Relaxed structures from a DFT study of a Si dangling bond (backed by three Si) near the interface of SiO2 on Si0.75Ge0.25(001) strained to Si

They can include metastable forms and reference structures, such as a clean host or a free molecule. Learned potentials proposed many of the starting structures, and made any amorphous part.

A reaction's end (Ge20H7O69Si113, charge -1), relaxed in r2SCAN:
209
Lattice="10.8886 0 0 0 10.8886 0 0.5327 0.1803 30.2467" pbc="T T T"
O 2.616 8.288 0.139
O 8.341 2.699 0.277
Si 4.112 9.051 0.263
Si 4.413 4.135 0.612
Si 1.593 7.112 0.607
Si 1.381 1.223 0.757
Si 7.244 1.56 0.752
Si 7.484 7.364 0.813
Si 9.16 9.096 0.778
Si 9.477 3.748 0.851
Si 2.819 5.436 1.829
Si 2.96 10.776 1.871
Si 5.671 2.764 2.042
Si 8.361 5.503 1.98
Si 0.089 8.2 2.024
Si 5.617 8.244 1.964
Si 8.287 10.85 2.099
Si 0.099 2.578 2.172
Si 4.226 6.796 3.242
Si 4.181 1.367 3.276
Si 1.519 4.078 3.311
Si 1.524 9.573 3.317
Si 7.005 4.137 3.386
Si 9.695 6.804 3.411
Si 6.872 9.556 3.442
Si 9.627 1.278 3.51
Si 2.881 8.174 4.645
Si 2.895 2.753 4.69
Ge 5.537 5.444 4.726
Si 8.306 8.193 4.741
Ge 5.506 0.045 4.778
Si 8.321 2.751 4.774
Ge 0.158 5.41 4.766
Ge 0.142 10.806 4.82
Ge 1.525 1.396 6.132
Si 4.203 4.072 6.146
Ge 1.557 6.836 6.13
Ge 6.941 6.833 6.146
Si 4.166 9.504 6.13
Ge 6.939 1.408 6.175
Si 9.671 4.057 6.175
Si 9.635 9.48 6.198
Si 5.559 2.758 7.547
Si 2.884 5.441 7.536
Si 8.31 5.428 7.517
Si 0.135 8.152 7.535
Si 5.547 8.195 7.526
Si 2.851 10.875 7.52
Si 8.303 10.884 7.545
Si 0.136 2.72 7.551
Si 4.192 1.38 8.864
Si 9.646 1.37 8.915
Si 1.522 4.066 8.888
Si 6.957 4.084 8.9
Si 4.21 6.83 8.909
Si 9.66 6.791 8.877
Si 1.491 9.517 8.888
Si 6.924 9.532 8.892
Si 8.302 8.161 10.218
Si 2.889 2.737 10.267
Si 8.307 2.746 10.292
Ge 5.58 5.439 10.29
Ge 11.01 5.4 10.267
Si 2.858 8.2 10.277
Ge 5.529 10.908 10.266
Ge 11.002 10.858 10.295
Si 9.601 9.472 11.645
Ge 1.539 1.371 11.679
Ge 6.895 1.414 11.701
Si 4.223 4.067 11.693
Si 9.663 4.063 11.705
Ge 1.516 6.791 11.672
Ge 6.983 6.831 11.698
Si 4.172 9.567 11.684
Si 11.044 2.717 13.05
Si 10.939 8.101 13.009
Si 5.561 8.236 13
Si 8.228 10.822 12.987
Si 2.914 5.431 13.068
Si 8.34 5.431 13.098
Si 2.862 10.904 13.136
Si 5.54 2.781 13.162
Si 9.61 1.287 14.252
Si 1.42 9.43 14.316
Si 1.558 4.057 14.412
Si 4.269 6.886 14.373
Si 6.883 9.528 14.432
Si 6.98 4.134 14.505
Si 9.649 6.799 14.503
Si 4.187 1.42 14.563
Si 10.898 10.75 15.589
Si 8.377 2.649 15.704
Si 2.804 8.157 15.703
Ge 11.092 5.41 15.824
Ge 5.771 5.74 15.844
Si 8.272 8.218 15.81
Si 3.027 2.973 15.948
Ge 5.581 10.918 15.909
O 1.075 0.885 16.306
Si 10.078 3.614 16.988
Si 4.209 4.604 17.084
Si 1.815 6.575 17.128
Si 3.956 9.612 17.095
Si 9.419 9.756 17.099
Si 7.301 1.162 17.156
Si 0.813 2.003 17.449
O 2.32 2.623 17.452
Ge 6.935 7.182 17.505
O 3.029 5.607 17.658
O 8.371 10.906 17.66
H 3.027 10.535 17.806
H 9.646 3.98 18.349
O 5.018 3.982 18.354
O 1.106 7.217 18.448
O 9.996 8.971 18.424
O 6.807 2.015 18.46
Si 5.335 8.567 18.615
O 11.211 1.206 18.771
Si 6.32 3.413 19.114
O 7.547 4.482 19.16
O 9.59 6.423 19.197
Si 10.632 7.677 19.176
Si 8.006 6.038 19.386
O 5.929 9.862 19.459
O 4.75 7.54 19.766
Si 10.92 1.242 20.357
O 5.843 3.122 20.614
O 9.327 1.186 20.71
O 11.037 8.143 20.672
O 0.668 2.613 20.895
O 4.638 0.805 21.015
O 7.741 6.349 20.972
Si 5.63 10.423 20.955
O 0.695 10.783 20.985
O 3.253 2.988 21.243
Si 4.555 7.681 21.374
Si 4.71 2.359 21.471
O 1.576 4.984 21.617
Si 10.921 9.445 21.626
O 7.03 10.912 21.57
O 3.029 7.283 21.726
Si 8.586 0.27 21.839
Si 1.775 3.366 21.792
O 4.923 9.212 21.779
O 9.339 9.724 21.862
O 5.513 6.685 22.199
Si 7.013 6.13 22.413
Si 2.315 6.085 22.549
O 6.991 4.567 22.86
O 5.212 2.539 23.001
O 0.762 9.171 23.029
O 8.735 0.994 23.264
O 1.509 2.848 23.295
O 3.454 5.246 23.334
O 7.699 6.988 23.601
O 1.318 6.699 23.653
Si 6.207 3.519 23.832
H 1.953 3.258 24.046
Si 0.65 8.064 24.203
O 10.006 7.745 24.513
Si 8.096 1.226 24.727
O 7.217 2.587 24.676
O 5.334 4.39 24.878
Si 3.906 5.135 24.876
Si 8.559 7.232 24.956
O 7.189 10.821 25.13
O 2.739 4.216 25.536
O 4.012 6.607 25.516
O 1.363 8.61 25.523
O 9.337 1.436 25.735
O 8.681 5.819 25.75
O 7.934 8.389 25.908
O 5.417 8.866 25.873
Si 6.857 9.585 26.142
H 2.809 10.608 26.071
O 0.757 2.699 26.393
Si 4.548 7.693 26.602
Si 2.142 9.448 26.672
Si 10.157 2.23 26.877
Si 2.033 3.579 26.851
O 9.339 3.599 27.192
Si 8.949 5.177 27.22
O 3.266 8.421 27.275
O 3.122 2.629 27.565
O 5.216 4.257 27.602
O 5.471 6.867 27.643
O 6.862 10.21 27.638
O 5.492 1.599 27.837
O 1.629 4.804 27.811
O 1.088 9.965 27.78
O 10.17 6.016 27.898
O 10.344 1.182 28.098
O 7.595 5.332 28.072
Si 4.587 2.883 28.203
Si 6.011 5.495 28.305
Si 6.136 0.353 28.671
Si 0.554 5.522 28.785
Si 11.039 10.78 28.824
O 9.944 9.754 29.445
O 1.301 6.733 29.531
O 4.952 10.551 29.509
O 7.261 0.984 29.645
H 7.715 7.319 29.624
H 5.345 8.252 29.615
O 4.472 3.141 29.796
O 10.895 4.417 29.814
O 5.733 5.42 29.905
O 0.99 0.385 30.096
H 2.428 2.399 30.055

A reaction's end (Ge20H7O69Si113, charge -1), relaxed in r2SCAN:
209
Lattice="10.8886 0 0 0 10.8886 0 0.5327 0.1803 30.2467" pbc="T T T"
O 2.819 8.246 0.179
O 8.358 2.726 0.252
Si 4.41 4.12 0.578
Si 1.678 7.13 0.617
Si 7.472 7.319 0.619
Si 1.323 1.287 0.743
Si 3.973 9.329 0.7
Si 7.276 1.579 0.75
Si 9.116 9.053 0.762
Si 9.446 3.812 0.872
Si 2.838 5.421 1.835
Si 5.674 8.168 1.928
Si 2.84 0.038 2.03
Si 5.702 2.796 2.027
Si 8.318 5.569 1.978
Si 0.101 8.211 1.978
Si 8.304 10.848 2.078
Si 0.055 2.609 2.188
Si 4.238 6.793 3.246
Si 4.241 1.431 3.332
Si 1.524 4.077 3.317
Si 7.022 4.166 3.395
Si 9.716 6.803 3.375
Si 1.472 9.547 3.369
Si 6.869 9.547 3.391
Si 9.606 1.281 3.516
Si 2.896 2.776 4.716
Ge 5.545 5.452 4.74
Si 2.892 8.175 4.658
Si 8.316 8.196 4.696
Ge 5.543 0.039 4.781
Si 8.321 2.764 4.784
Ge 0.172 5.427 4.763
Ge 0.119 10.827 4.846
Ge 1.529 1.402 6.145
Ge 1.565 6.839 6.145
Ge 6.961 6.851 6.136
Si 4.177 9.517 6.132
Ge 6.947 1.421 6.189
Si 4.207 4.092 6.166
Si 9.683 4.071 6.173
Si 9.614 9.477 6.198
Si 8.318 5.439 7.516
Si 5.559 8.204 7.523
Si 11.019 8.158 7.534
Si 2.856 10.879 7.526
Si 0.137 2.732 7.556
Si 5.562 2.767 7.558
Si 2.889 5.455 7.556
Si 8.303 10.89 7.555
Si 4.192 1.387 8.872
Si 9.65 1.376 8.92
Si 1.523 4.074 8.898
Si 6.963 4.095 8.902
Si 4.223 6.842 8.915
Si 9.66 6.798 8.884
Si 1.49 9.521 8.889
Si 6.926 9.538 8.9
Si 8.304 8.167 10.228
Si 2.889 2.743 10.276
Si 8.308 2.752 10.296
Ge 5.587 5.448 10.299
Ge 11.009 5.406 10.274
Si 2.86 8.206 10.279
Ge 5.528 10.913 10.272
Ge 11.005 10.864 10.301
Ge 1.539 1.376 11.688
Ge 6.894 1.42 11.705
Si 4.226 4.074 11.698
Si 9.662 4.068 11.712
Ge 1.519 6.796 11.677
Ge 6.985 6.838 11.71
Si 9.603 9.478 11.652
Si 4.17 9.573 11.691
Si 10.941 8.105 13.014
Si 5.558 8.24 13.007
Si 8.225 10.826 12.992
Si 11.042 2.72 13.058
Si 2.913 5.434 13.076
Si 8.339 5.434 13.107
Si 2.861 10.908 13.145
Si 5.537 2.784 13.168
Si 9.605 1.29 14.259
Si 1.419 9.433 14.324
Si 1.556 4.059 14.421
Si 4.266 6.89 14.381
Si 6.88 9.531 14.439
Si 6.977 4.136 14.511
Si 9.65 6.803 14.508
Si 4.183 1.424 14.573
Si 10.892 10.751 15.593
Si 8.371 2.651 15.711
Si 2.801 8.16 15.713
Ge 11.089 5.413 15.83
Si 8.27 8.219 15.815
Ge 5.764 5.738 15.851
Ge 5.578 10.92 15.916
Si 3.017 2.972 15.964
O 1.068 0.892 16.304
Si 10.07 3.62 16.993
Si 4.2 4.604 17.094
Si 1.809 6.577 17.137
Si 3.956 9.612 17.105
Si 9.414 9.757 17.107
Si 7.296 1.164 17.164
Si 0.797 2.002 17.453
O 2.306 2.62 17.467
Ge 6.935 7.177 17.509
O 3.023 5.61 17.668
O 8.365 10.906 17.667
H 3.028 10.535 17.818
O 5.011 3.984 18.364
H 9.636 3.986 18.355
O 9.986 8.969 18.434
O 6.8 2.015 18.469
O 1.096 7.217 18.458
Si 5.337 8.561 18.619
O 11.171 1.186 18.758
Si 6.307 3.409 19.128
O 7.534 4.478 19.185
O 9.58 6.419 19.209
Si 10.621 7.674 19.185
Si 7.996 6.034 19.4
O 5.926 9.853 19.473
O 4.759 7.524 19.765
Si 10.893 1.226 20.347
O 5.816 3.108 20.622
O 9.307 1.169 20.729
O 11.022 8.139 20.682
O 0.643 2.603 20.863
O 4.632 0.784 21.036
O 7.732 6.349 20.988
Si 5.624 10.402 20.972
O 0.684 10.777 20.976
O 3.224 2.954 21.247
Si 4.548 7.657 21.371
Si 4.688 2.343 21.481
O 1.543 4.974 21.551
Si 10.924 9.443 21.635
O 7.023 10.88 21.597
O 3.016 7.263 21.7
Si 1.741 3.359 21.765
O 4.915 9.186 21.787
Si 8.576 0.259 21.869
O 9.348 9.724 21.907
O 5.492 6.651 22.203
Si 6.998 6.11 22.422
Si 2.283 6.061 22.497
O 6.988 4.543 22.858
O 5.187 2.534 23.011
O 0.797 9.167 23.023
O 8.703 0.995 23.292
O 1.44 2.867 23.272
O 3.403 5.177 23.264
O 1.295 6.671 23.612
O 7.663 6.961 23.627
Si 6.185 3.515 23.838
H 1.885 3.271 24.024
Si 0.646 8.041 24.175
O 9.987 7.753 24.44
O 7.173 2.579 24.705
Si 8.079 1.234 24.76
Si 3.872 5.151 24.804
O 5.307 4.423 24.852
Si 8.57 7.22 24.949
O 7.2 10.821 25.199
O 3.958 6.673 25.328
O 2.729 4.268 25.543
O 1.334 8.552 25.523
O 9.33 1.479 25.749
O 8.749 5.817 25.749
O 7.961 8.372 25.919
O 5.444 8.832 25.887
H 2.798 10.55 26.035
Si 6.878 9.555 26.177
O 0.769 2.726 26.384
Si 4.525 7.638 26.507
Si 2.134 9.397 26.654
Si 10.176 2.253 26.886
Si 2.048 3.597 26.853
O 9.375 3.623 27.239
Si 9.002 5.208 27.237
O 3.27 8.366 27.237
O 3.141 2.629 27.532
O 5.37 6.651 27.463
O 5.405 4.041 27.584
O 6.878 10.132 27.694
O 1.101 9.93 27.775
O 5.367 1.396 27.906
O 1.662 4.788 27.861
O 10.234 6.045 27.899
O 10.385 1.182 28.085
O 7.633 5.393 28.062
Si 4.602 2.78 28.21
Si 6.036 5.394 28.234
Si 6.153 0.249 28.747
Si 0.605 5.564 28.812
Si 11.06 10.77 28.813
H 5.485 8.109 29.153
H 6.185 8.025 29.4
O 1.413 6.775 29.512
O 9.957 9.777 29.451
O 7.256 1.003 29.65
O 5.066 10.365 29.653
O 4.462 3.096 29.793
O 5.679 5.39 29.819
O 10.919 4.512 29.881
O 1.061 0.382 30.053
H 2.411 2.462 30.067

A reaction's end (Ge20H7O69Si113, charge -1), relaxed in r2SCAN:
209
Lattice="10.8886 0 0 0 10.8886 0 0.5327 0.1803 30.2467" pbc="T T T"
O 2.806 8.193 0.189
O 8.456 2.415 0.261
Si 9.229 3.896 0.481
Si 4.448 4.11 0.636
Si 1.661 7.081 0.61
Si 3.909 9.334 0.645
Si 1.243 1.333 0.758
Si 7.261 1.454 0.794
Si 7.462 7.365 0.816
Si 9.139 9.096 0.786
Si 2.824 5.391 1.847
Si 5.573 8.215 1.943
Si 2.807 0.064 1.981
Si 8.38 5.529 2.012
Si 0.102 8.188 1.985
Si 10.79 2.73 2.055
Si 5.731 2.764 2.051
Si 8.287 10.799 2.174
Si 4.233 1.409 3.32
Si 1.464 4.025 3.269
Si 4.204 6.77 3.254
Si 1.478 9.553 3.35
Si 7.032 4.156 3.404
Si 9.714 6.814 3.424
Si 9.639 1.32 3.481
Si 6.847 9.509 3.455
Si 2.87 2.764 4.686
Ge 5.54 5.438 4.736
Si 2.875 8.167 4.657
Si 8.325 2.748 4.782
Ge 0.171 5.395 4.757
Si 8.306 8.176 4.755
Ge 0.117 10.838 4.82
Ge 5.512 10.911 4.798
Ge 1.527 1.392 6.138
Si 4.184 4.079 6.145
Ge 1.543 6.829 6.135
Si 4.157 9.498 6.144
Ge 6.938 1.413 6.18
Si 9.675 4.058 6.177
Ge 6.944 6.82 6.16
Si 9.617 9.497 6.198
Si 5.546 2.76 7.544
Si 2.877 5.446 7.544
Si 8.312 5.418 7.528
Si 5.548 8.19 7.531
Si 11.008 8.157 7.528
Si 2.844 10.873 7.53
Si 0.136 2.722 7.554
Si 8.297 10.894 7.556
Si 4.187 1.381 8.868
Si 9.645 1.375 8.921
Si 1.519 4.068 8.894
Si 6.952 4.077 8.902
Si 4.21 6.829 8.915
Si 9.655 6.793 8.88
Si 1.481 9.513 8.889
Si 6.921 9.534 8.896
Si 8.3 8.162 10.222
Si 2.886 2.739 10.271
Si 8.303 2.746 10.298
Ge 5.579 5.437 10.293
Ge 11.007 5.403 10.271
Si 2.854 8.2 10.278
Ge 5.526 10.91 10.269
Ge 10.998 10.859 10.298
Si 9.598 9.474 11.648
Ge 1.536 1.372 11.682
Ge 6.893 1.413 11.706
Si 4.222 4.068 11.696
Si 9.659 4.067 11.707
Ge 1.515 6.792 11.676
Ge 6.981 6.832 11.7
Si 4.168 9.569 11.685
Si 10.939 8.105 13.01
Si 5.559 8.237 13
Si 8.226 10.822 12.991
Si 11.042 2.72 13.05
Si 2.915 5.432 13.071
Si 8.338 5.433 13.101
Si 2.861 10.906 13.138
Si 5.538 2.782 13.165
Si 9.609 1.29 14.253
Si 1.42 9.433 14.319
Si 1.558 4.058 14.412
Si 4.271 6.888 14.375
Si 6.88 9.528 14.434
Si 6.978 4.136 14.506
Si 9.649 6.804 14.502
Si 4.184 1.421 14.566
Si 10.898 10.754 15.589
Si 8.374 2.652 15.703
Si 2.807 8.16 15.703
Ge 11.093 5.416 15.818
Ge 5.772 5.742 15.848
Si 8.272 8.22 15.81
Ge 5.58 10.919 15.911
Si 3.026 2.976 15.951
O 1.073 0.891 16.307
Si 10.074 3.625 16.98
Si 4.211 4.604 17.087
Si 1.818 6.576 17.124
Si 3.959 9.611 17.099
Si 9.418 9.759 17.097
Si 7.301 1.164 17.155
Si 0.805 2.015 17.443
O 2.314 2.629 17.453
Ge 6.941 7.182 17.509
O 3.03 5.608 17.657
O 8.37 10.908 17.659
H 3.03 10.533 17.81
H 9.646 3.989 18.343
O 5.02 3.984 18.359
O 1.109 7.22 18.441
O 9.996 8.973 18.421
O 6.808 2.017 18.459
Si 5.341 8.568 18.618
O 11.184 1.224 18.762
Si 6.322 3.412 19.118
O 7.548 4.482 19.166
O 9.597 6.425 19.199
Si 10.637 7.681 19.172
Si 8.014 6.036 19.392
O 5.931 9.864 19.463
O 4.761 7.536 19.767
Si 10.915 1.261 20.351
O 5.843 3.111 20.616
O 9.329 1.202 20.731
O 11.054 8.154 20.662
O 0.667 2.633 20.88
O 4.646 0.795 21.035
O 7.759 6.341 20.981
Si 5.642 10.416 20.965
O 0.707 10.803 20.96
O 3.253 2.984 21.235
Si 4.571 7.67 21.377
Si 4.708 2.355 21.475
O 1.586 4.99 21.624
Si 10.949 9.462 21.609
O 7.044 10.903 21.576
O 3.042 7.284 21.728
Si 1.777 3.371 21.787
O 4.949 9.197 21.79
Si 8.599 0.268 21.852
O 9.367 9.732 21.861
O 5.524 6.659 22.192
Si 7.024 6.104 22.416
Si 2.321 6.094 22.556
O 7.011 4.535 22.848
O 5.194 2.549 23.008
O 0.824 9.197 22.997
O 8.737 0.972 23.289
O 1.511 2.842 23.285
O 3.461 5.261 23.343
O 7.691 6.947 23.623
O 1.319 6.717 23.652
Si 6.213 3.51 23.832
H 1.982 3.227 24.034
Si 0.653 8.097 24.169
O 9.986 7.832 24.404
Si 8.089 1.204 24.747
O 7.191 2.552 24.684
O 5.369 4.418 24.873
Si 3.92 5.12 24.879
Si 8.605 7.225 24.935
O 7.195 10.785 25.154
O 2.789 4.132 25.502
O 1.321 8.631 25.517
O 3.991 6.572 25.567
O 8.871 5.834 25.723
O 9.321 1.453 25.755
O 7.95 8.347 25.914
O 5.428 8.803 25.93
H 2.757 10.635 26.073
Si 6.869 9.536 26.155
O 0.746 2.725 26.404
Si 4.497 7.671 26.654
Si 2.095 9.468 26.668
Si 2.046 3.584 26.836
Si 10.145 2.259 26.89
O 9.326 3.623 27.218
Si 8.989 5.218 27.233
O 3.217 8.445 27.269
O 3.098 2.63 27.605
O 5.264 4.158 27.636
O 6.884 10.164 27.65
O 1.688 4.887 27.705
O 5.301 6.846 27.793
O 1.044 9.969 27.786
O 7.532 5.476 27.867
O 5.37 1.45 27.971
O 10.205 6.026 27.961
O 10.336 1.204 28.104
Si 4.564 2.823 28.26
Si 5.992 5.465 28.3
Si 6.107 0.207 28.729
Si 0.648 5.538 28.768
Si 11.01 10.8 28.832
O 1.417 6.769 29.488
O 9.905 9.789 29.462
O 5.021 10.179 29.503
H 7.744 7.267 29.627
H 8.827 4.737 29.743
O 7.161 0.837 29.759
O 4.453 3.117 29.846
O 11.153 4.395 29.83
O 5.808 5.349 29.912
H 2.402 2.421 30.042
O 0.993 0.382 30.095

A reaction's end (Ge20H7O69Si113, charge -1), relaxed in r2SCAN:
209
Lattice="10.8886 0 0 0 10.8886 0 0.5327 0.1803 30.2467" pbc="T T T"
O 2.808 8.18 0.206
O 8.306 2.706 0.272
Si 7.402 7.322 0.536
Si 4.409 4.128 0.696
Si 1.646 7.097 0.655
Si 9.067 9.055 0.742
Si 3.956 9.271 0.696
Si 1.287 1.302 0.753
Si 7.233 1.572 0.825
Si 9.401 3.806 0.868
Si 2.817 5.424 1.901
Si 8.272 5.592 1.943
Si 5.652 8.147 1.928
Si 2.835 0.04 1.995
Si 0.063 8.219 1.972
Si 5.688 2.791 2.117
Si 8.291 10.836 2.108
Si 10.911 2.622 2.201
Si 1.495 4.069 3.35
Si 4.227 6.798 3.282
Si 4.212 1.41 3.36
Si 7.026 4.189 3.421
Si 9.681 6.802 3.366
Si 6.841 9.536 3.402
Si 1.462 9.552 3.352
Si 9.594 1.281 3.536
Si 2.873 2.765 4.74
Si 2.877 8.188 4.668
Si 8.295 8.19 4.705
Ge 5.525 0.028 4.801
Si 8.316 2.772 4.803
Ge 0.141 5.435 4.769
Ge 5.538 5.457 4.769
Ge 0.12 10.828 4.85
Ge 1.544 6.846 6.146
Ge 1.514 1.399 6.171
Ge 6.932 1.426 6.196
Si 4.194 4.089 6.178
Si 9.672 4.077 6.196
Ge 6.95 6.856 6.162
Si 4.16 9.518 6.155
Si 9.604 9.479 6.196
Si 8.308 5.445 7.537
Si 5.548 8.209 7.543
Si 11.006 8.166 7.542
Si 2.847 10.883 7.549
Si 11.017 2.739 7.576
Si 5.551 2.771 7.572
Si 2.874 5.462 7.56
Si 8.296 10.896 7.558
Si 4.186 1.394 8.89
Si 9.64 1.381 8.932
Si 1.518 4.082 8.912
Si 6.954 4.1 8.918
Si 4.211 6.845 8.927
Si 9.655 6.807 8.898
Si 1.478 9.525 8.904
Si 6.921 9.548 8.911
Si 8.3 8.178 10.24
Si 2.887 2.754 10.29
Si 8.303 2.76 10.309
Ge 11.007 5.418 10.288
Ge 5.58 5.456 10.311
Si 2.853 8.214 10.292
Ge 5.528 10.923 10.287
Ge 10.999 10.874 10.314
Ge 1.537 1.386 11.699
Ge 6.893 1.431 11.722
Si 4.224 4.084 11.713
Si 9.66 4.078 11.723
Ge 1.516 6.806 11.692
Ge 6.982 6.848 11.719
Si 9.599 9.489 11.667
Si 4.168 9.582 11.702
Si 10.94 8.119 13.028
Si 5.561 8.254 13.019
Si 8.227 10.84 13.008
Si 11.044 2.734 13.069
Si 2.916 5.448 13.088
Si 8.34 5.447 13.118
Si 5.54 2.799 13.183
Si 2.862 10.921 13.155
Si 9.611 1.305 14.272
Si 1.422 9.448 14.336
Si 1.56 4.074 14.43
Si 4.273 6.903 14.392
Si 6.981 4.151 14.525
Si 9.651 6.817 14.521
Si 6.882 9.546 14.452
Si 4.188 1.436 14.583
Si 10.901 10.769 15.608
Si 8.379 2.668 15.723
Si 2.808 8.175 15.719
Ge 11.096 5.429 15.84
Si 8.275 8.238 15.827
Ge 5.775 5.759 15.866
Ge 5.583 10.936 15.932
Si 3.031 2.992 15.967
O 1.077 0.905 16.325
Si 10.08 3.635 17.005
Si 4.215 4.621 17.105
Si 1.821 6.592 17.142
Si 3.957 9.628 17.116
Si 9.422 9.776 17.117
Si 7.304 1.182 17.177
Si 0.816 2.026 17.465
O 2.323 2.643 17.47
Ge 6.941 7.204 17.525
O 3.034 5.624 17.677
O 8.374 10.924 17.679
H 3.026 10.55 17.826
O 5.024 4 18.378
H 9.652 4 18.368
O 10.002 8.992 18.443
O 6.816 2.037 18.481
O 1.115 7.239 18.46
Si 5.338 8.586 18.635
O 11.213 1.234 18.79
Si 6.331 3.436 19.134
O 7.556 4.508 19.178
O 9.601 6.444 19.213
Si 10.643 7.699 19.191
Si 8.017 6.063 19.405
O 5.926 9.887 19.476
O 4.764 7.558 19.791
Si 10.935 1.266 20.377
O 5.862 3.147 20.638
O 9.345 1.206 20.741
O 11.057 8.165 20.684
O 0.686 2.635 20.916
O 7.758 6.375 20.992
Si 5.644 10.442 20.977
O 0.718 10.806 20.994
O 4.662 0.831 21.052
O 3.273 3.013 21.26
Si 4.571 7.701 21.399
Si 4.73 2.389 21.498
Si 10.952 9.467 21.638
O 7.053 10.912 21.582
O 1.597 5 21.661
Si 1.795 3.381 21.817
O 3.048 7.296 21.755
O 4.933 9.235 21.802
Si 8.606 0.279 21.861
O 9.371 9.741 21.887
O 5.536 6.713 22.227
Si 7.038 6.162 22.437
Si 2.339 6.102 22.587
O 7.016 4.6 22.887
O 5.224 2.584 23.029
O 0.814 9.193 23.031
O 8.738 0.994 23.292
O 1.538 2.845 23.315
O 3.483 5.271 23.375
O 7.726 7.024 23.622
O 1.343 6.721 23.689
Si 6.23 3.554 23.858
H 1.986 3.239 24.071
Si 0.685 8.101 24.216
O 10.034 7.808 24.511
O 7.233 2.608 24.694
Si 8.11 1.246 24.753
O 5.375 4.425 24.92
Si 3.941 5.16 24.916
Si 8.596 7.283 24.969
O 7.192 10.855 25.184
O 1.4 8.65 25.532
O 2.791 4.23 25.582
O 4.048 6.627 25.565
O 9.364 1.488 25.736
O 8.734 5.882 25.775
O 7.973 8.436 25.925
O 5.452 8.858 25.996
H 2.852 10.625 26.146
Si 6.886 9.61 26.198
O 0.816 2.68 26.347
Si 4.555 7.684 26.692
Si 2.158 9.464 26.712
Si 10.21 2.276 26.862
Si 2.032 3.605 26.869
H 7.262 2.437 27.242
O 9.5 3.704 27.178
Si 8.993 5.245 27.247
O 3.258 8.419 27.329
O 3.073 2.669 27.656
O 5.274 4.132 27.706
O 6.919 10.249 27.686
O 1.56 4.826 27.797
O 5.407 6.815 27.767
O 1.076 9.976 27.797
H 7.656 2.327 27.856
O 10.164 6.118 27.973
O 10.37 1.236 28.099
O 5.228 1.394 28.067
O 7.601 5.312 28.052
Si 4.527 2.823 28.334
Si 6.027 5.434 28.365
Si 6.104 0.227 28.791
Si 0.549 5.565 28.823
Si 11.021 10.808 28.826
O 9.904 9.813 29.441
O 1.394 6.73 29.552
O 5.101 10.124 29.573
O 7.14 0.961 29.78
O 4.408 3.13 29.916
O 10.875 4.473 29.861
O 5.757 5.361 29.963
O 0.999 0.391 30.094
H 2.34 2.471 30.055
